Relaxed structures from a DFT study of perovskite SrTiO3; (001) film at +3% biaxial strain

They can include metastable forms, forms that only their symmetry keeps from distorting, and reference structures, such as a clean host or a free molecule. Many lattices were held, and may come from another functional. Learned potentials proposed many of the starting structures, and made any amorphous part.

A crystal, started in the perovskite structure (SrTiO3), relaxed in r2SCAN+rVV10 while clamped as a (001) film:
{"group": "Ima2", "cell": {"a": 7.632, "b": 5.677, "c": 5.677}, "sites": [["O", "4b", 0.25, 0.0325, 0.7675], ["O", "8c", 0.016, 0.7448, 0.0095], ["Sr", "4b", 0.25, 0.0027, 0.2325], ["Ti", "4a", 0, 0, 0.7265]]}
